Monoclinic Pd7CuAu from first principles

This crystal was modelled from Pd7Cu2 (C2/m; itself a constructed crystal) by replacing 50% of the Cu by Au in an ordered pattern.

r2SCAN: meta-GGA DFT, gave the structure
HSE06: hybrid DFT, relaxed for itself
PBEsol: plane-wave DFT, relaxed for itself

Computing times, on virtual CPUs of a shared AMD EPYC server
Method | k-points | One run
r2SCAN | 9×9×6 | 4 min on 1 CPU
PBEsol | 9×9×6 | 2.4 min on 1 CPU
r2SCAN+SOC | 9×9×6 | 2.9 min on 6 CPUs
HSE06 | 9×9×6 | 2.6 min on 16 CPUs
One run is the wall time to compute the 9-atom cell from scratch, at fixed geometry with those k-points, plus any analysis of its bands, orbitals and charges, which differs between methods.

HSE06 tends to make a metal's bands too wide and its moments too large, so a GGA is often nearer to measurement. The density of states is a broadened average over interpolated bands, and can be 20% or more from the value at the Fermi level itself.

Formation energy (eV/atom): r2SCAN gives −0.050, HSE06 gives −0.089, PBEsol gives −0.039
Volume per atom (Å³): r2SCAN gives 14.86, HSE06 gives 14.94, PBEsol gives 14.50
Bulk modulus (GPa): r2SCAN gives 178, PBEsol gives 197
Density of states within 0.4 eV of E_F (states/eV per atom): r2SCAN gives 1.30, HSE06 gives 0.76, PBEsol gives 1.37
Shear modulus (GPa): r2SCAN gives 46, PBEsol gives 56
Debye temperature from elasticity (K): r2SCAN gives 263, PBEsol gives 288

It has no band gap in r2SCAN, and the states at the Fermi level are mainly Pd d. It has none in HSE06 either.

At 0 K, PBEsol finds no imaginary vibration at the zone centre.

The crystal is monoclinic, Cm (No. 8), with a = 11.666 Å, b = 3.867 Å, c = 6.239 Å, β = 108.1°. Its sites are Au 2a (0.3287, 0, 0.001); Cu 2a (0.6655, 0, 0.000); Pd 2a (0.0053, 0, 0.999), 2a (0.1107, 0, 0.666), 2a (0.8883, 0, 0.336), 2a (0.2213, 0, 0.333), 2a (0.7764, 0, 0.668), 2a (0.4473, 0, 0.671), 2a (0.5565, 0, 0.327).